Relaxed crystal structures

ZnBe2S3 (Fdd2), relaxed in HSE06:
{"group": "Fdd2", "cell": {"a": 7.152, "b": 21.434, "c": 10.02}, "sites": [["Zn", "16b", 0.0017, 0.1698, 0], ["Be", "8a", 0, 0, 0.0006], ["Be", "8a", 0, 0, 0.4999], ["Be", "16b", 0.0009, 0.1655, 0.499], ["S", "16b", 0.0019, 0.2582, 0.1339], ["S", "16b", 0.0174, 0.4216, 0.6232], ["S", "16b", 0.0175, 0.0825, 0.6168]]}

ZnBe2O3 (Fdd2), relaxed in HSE06:
{"group": "Fdd2", "cell": {"a": 5.791, "b": 17.3, "c": 7.924}, "sites": [["Zn", "16b", 0.0044, 0.1713, 0], ["Be", "8a", 0, 0, 0.0029], ["Be", "8a", 0, 0, 0.4992], ["Be", "16b", 0.0037, 0.165, 0.4967], ["O", "16b", 0.0038, 0.2637, 0.1388], ["O", "16b", 0.0295, 0.4252, 0.622], ["O", "16b", 0.029, 0.0818, 0.6097]]}

Mg4ZnO5 (I4/m), relaxed in HSE06:
{"group": "I4/m", "cell": {"a": 6.669, "c": 4.215}, "sites": [["Zn", "2a", 0, 0, 0], ["Mg", "8h", 0.2001, 0.3983, 0], ["O", "2b", 0, 0, 0.5], ["O", "8h", 0.3039, 0.1024, 0]]}

Mg4ZnO5 (R-3m), relaxed in HSE06:
{"group": "R-3m", "cell": {"a": 2.983, "c": 36.494}, "sites": [["Zn", "3a", 0, 0, 0], ["Mg", "6c", 0, 0, 0.1999], ["Mg", "6c", 0, 0, 0.4004], ["O", "3b", 0, 0, 0.5], ["O", "6c", 0, 0, 0.1003], ["O", "6c", 0, 0, 0.2989]]}

Mg3ZnO4 (Cmmm), relaxed in HSE06:
{"group": "Cmmm", "cell": {"a": 8.44, "b": 5.965, "c": 2.987}, "sites": [["Zn", "2a", 0, 0, 0], ["Mg", "2b", 0.5, 0, 0], ["Mg", "4f", 0.25, 0.25, 0.5], ["O", "4g", 0.2526, 0, 0], ["O", "4j", 0, 0.2547, 0.5]]}

Mg2ZnO3 (Immm), relaxed in HSE06:
{"group": "Immm", "cell": {"a": 2.992, "b": 8.963, "c": 4.223}, "sites": [["Zn", "2a", 0, 0, 0], ["Mg", "4g", 0, 0.3342, 0], ["O", "2c", 0.5, 0.5, 0], ["O", "4h", 0, 0.3295, 0.5]]}

Mg2ZnO3 (Immm), relaxed in HSEsol:
{"group": "Immm", "cell": {"a": 2.969, "b": 8.892, "c": 4.192}, "sites": [["Zn", "2a", 0, 0, 0], ["Mg", "4g", 0, 0.3342, 0], ["O", "2c", 0.5, 0.5, 0], ["O", "4h", 0, 0.33, 0.5]]}

Mg13Zn4O17 (I4/m), relaxed in HSE06:
{"group": "I4/m", "cell": {"a": 12.307, "c": 4.219}, "sites": [["Zn", "8h", 0.0589, 0.2367, 0], ["Mg", "2a", 0, 0, 0], ["Mg", "8h", 0.2937, 0.1764, 0], ["Mg", "8h", 0.118, 0.4697, 0], ["Mg", "8h", 0.3537, 0.4121, 0], ["O", "2b", 0, 0, 0.5], ["O", "8h", 0.1468, 0.0883, 0], ["O", "8h", 0.2084, 0.325, 0], ["O", "8h", 0.9687, 0.3843, 0], ["O", "8h", 0.4411, 0.2645, 0]]}

Mg15Zn4O19 (R-3), relaxed in HSE06:
{"group": "R-3", "cell": {"a": 13.002, "c": 14.613}, "sites": [["Zn", "6c", 0, 0, 0.2512], ["Zn", "18f", 0.2466, 0.2823, 0.0837], ["Mg", "18f", 0.1399, 0.0177, 0.083], ["Mg", "18f", 0.2982, 0.9131, 0.0835], ["Mg", "18f", 0.4035, 0.1755, 0.0834], ["Mg", "18f", 0.123, 0.1398, 0.4164], ["Mg", "18f", 0.1582, 0.8953, 0.2496], ["O", "3a", 0, 0, 0], ["O", "3b", 0, 0, 0.5], ["O", "18f", 0.1229, 0.1404, 0.1667], ["O", "18f", 0.1583, 0.8951, -0.0002], ["O", "18f", 0.1425, 0.0181, 0.3344], ["O", "18f", 0.3882, 0.2986, 0.1679], ["O", "18f", 0.1776, 0.7727, 0.1678], ["O", "18f", 0.4231, 0.0534, 0.0013]]}

Mg4ZnO5 (C2/c), relaxed in HSE06:
{"group": "C2/c", "cell": {"a": 5.166, "b": 14.904, "c": 5.961, "beta": 125.23}, "sites": [["Zn", "4e", 0, 0.8989, 0.25], ["Mg", "4e", 0, 0.0998, 0.25], ["Mg", "4e", 0, 0.3008, 0.25], ["Mg", "4e", 0, 0.5001, 0.25], ["Mg", "4e", 0, 0.7, 0.25], ["O", "4a", 0, 0, 0], ["O", "8f", -0.0008, 0.2014, 0.4973], ["O", "8f", 0.5076, 0.0999, 0.0037]]}

MgZnSi2N4 (P21), relaxed in HSE06:
{"group": "P2_1", "cell": {"a": 6.351, "b": 5.007, "c": 5.248, "beta": 90.01}, "sites": [["Mg", "2a", 0.6262, 0.992, 0.0851], ["Zn", "2a", 0.8778, 0.9964, 0.5841], ["Si", "2a", 0.1247, 0.0002, 0.0706], ["Si", "2a", 0.3738, 0, 0.5723], ["N", "2a", 0.0948, 0.3457, 0.0559], ["N", "2a", 0.4021, 0.3459, 0.5478], ["N", "2a", 0.654, 0.4118, 0.1078], ["N", "2a", 0.8465, 0.4047, 0.6091]]}

Mg15Zn4O19 (C2/m), relaxed in HSE06:
{"group": "C2/m", "cell": {"a": 9.437, "b": 4.216, "c": 19.1, "beta": 110.21}, "sites": [["Zn", "4i", 0.474, 0, 0.1059], ["Zn", "4i", 0.158, 0, 0.3684], ["Mg", "2a", 0, 0, 0], ["Mg", "4i", 0.7367, 0, 0.0526], ["Mg", "4i", 0.2111, 0, 0.1574], ["Mg", "4i", 0.9486, 0, 0.211], ["Mg", "4i", 0.6833, 0, 0.2628], ["Mg", "4i", 0.4207, 0, 0.3163], ["Mg", "4i", 0.8953, 0, 0.4206], ["Mg", "4i", 0.6328, 0, 0.4741], ["O", "2b", 0, 0.5, 0], ["O", "4i", 0.2333, 0, 0.0518], ["O", "4i", 0.9738, 0, 0.1055], ["O", "4i", 0.7145, 0, 0.1583], ["O", "4i", 0.4479, 0, 0.2122], ["O", "4i", 0.1839, 0, 0.2615], ["O", "4i", 0.9178, 0, 0.3155], ["O", "4i", 0.658, 0, 0.3684], ["O", "4i", 0.3982, 0, 0.4215], ["O", "4i", 0.132, 0, 0.4753]]}

Mg15Zn4O19 (P63), relaxed in HSE06:
{"group": "P6_3", "cell": {"a": 14.258, "c": 5.106}, "sites": [["Zn", "2b", "1/3", "2/3", 0], ["Zn", "6c", 0.9645, 0.2453, -0.0004], ["Mg", "6c", 0.4917, 0.5615, 0.0012], ["Mg", "6c", 0.6486, 0.4558, -0.0006], ["Mg", "6c", 0.5968, 0.8245, -0.0005], ["Mg", "6c", 0.8587, 0.982, -0.0003], ["Mg", "6c", 0.3852, 0.2981, -0.0008], ["O", "2b", "1/3", "2/3", 0.3915], ["O", "6c", 0.9645, 0.2455, 0.3906], ["O", "6c", 0.4916, 0.5616, 0.3894], ["O", "6c", 0.6488, 0.457, 0.3881], ["O", "6c", 0.5954, 0.8233, 0.3876], ["O", "6c", 0.8606, 0.9823, 0.3878], ["O", "6c", 0.3866, 0.2984, 0.3874]]}
